Relaxed crystal structures

SrGeO3 (P21/c), relaxed in r2SCAN:
{"group": "P2_1/c", "cell": {"a": 7.667, "b": 6.239, "c": 13.806, "beta": 116.1}, "sites": [["Sr", "4e", 0.219, 0.096, 0.1263], ["Sr", "4e", 0.2599, 0.5918, 0.3475], ["Ge", "4e", 0.148, 0.0901, 0.4062], ["Ge", "4e", 0.4506, 0.6445, 0.1225], ["O", "4e", 0.0016, 0.629, 0.8517], ["O", "4e", 0.0505, 0.1587, 0.9015], ["O", "4e", 0.2955, 0.0826, 0.3336], ["O", "4e", 0.3212, 0.08, 0.5455], ["O", "4e", 0.4008, 0.6248, 0.5471], ["O", "4e", 0.431, 0.6762, 0.2407]]}

NaPO3 (P21/c), relaxed in r2SCAN:
{"group": "P2_1/c", "cell": {"a": 6.947, "b": 6.165, "c": 13.726, "beta": 118.45}, "sites": [["Na", "4e", -0.0011, 0.1296, 0.1294], ["Na", "4e", 0.255, 0.1202, 0.493], ["P", "4e", 0.2227, 0.6364, 0.2152], ["P", "4e", 0.4275, 0.6259, 0.6093], ["O", "4e", 0.0731, 0.7071, 0.7279], ["O", "4e", 0.1259, 0.0171, 0.6198], ["O", "4e", 0.238, 0.0258, 0.0554], ["O", "4e", 0.3477, 0.5073, 0.3302], ["O", "4e", 0.4268, 0.7369, 0.7159], ["O", "4e", 0.4528, 0.7057, 0.039]]}

CaSiO3 (P21/c), relaxed in r2SCAN:
{"group": "P2_1/c", "cell": {"a": 7.144, "b": 5.919, "c": 12.83, "beta": 115.27}, "sites": [["Ca", "4e", 0.2153, 0.1063, 0.1257], ["Ca", "4e", 0.2573, 0.5756, 0.35], ["Si", "4e", 0.1502, 0.0896, 0.4071], ["Si", "4e", 0.4451, 0.6539, 0.1241], ["O", "4e", 0.0095, 0.6263, 0.8503], ["O", "4e", 0.0448, 0.1694, 0.9044], ["O", "4e", 0.3028, 0.1097, 0.3382], ["O", "4e", 0.3143, 0.0607, 0.5448], ["O", "4e", 0.3888, 0.6207, 0.5484], ["O", "4e", 0.4281, 0.672, 0.2433]]}

BaGeS3 (P21/c), relaxed in r2SCAN:
{"group": "P2_1/c", "cell": {"a": 15.636, "b": 5.78, "c": 13.412, "beta": 115.17}, "sites": [["Ba", "4e", 0.1351, 0.243, 0.1061], ["Ba", "4e", 0.3646, 0.7472, 0.4711], ["Ge", "4e", 0.0749, 0.66, 0.309], ["Ge", "4e", 0.4254, 0.1621, 0.7352], ["S", "4e", 0.0724, 0.2354, 0.8131], ["S", "4e", 0.0978, 0.7497, 0.476], ["S", "4e", 0.1799, 0.7407, 0.2485], ["S", "4e", 0.3209, 0.2445, 0.5705], ["S", "4e", 0.4029, 0.2507, 0.8799], ["S", "4e", 0.4272, 0.7333, 0.2406]]}
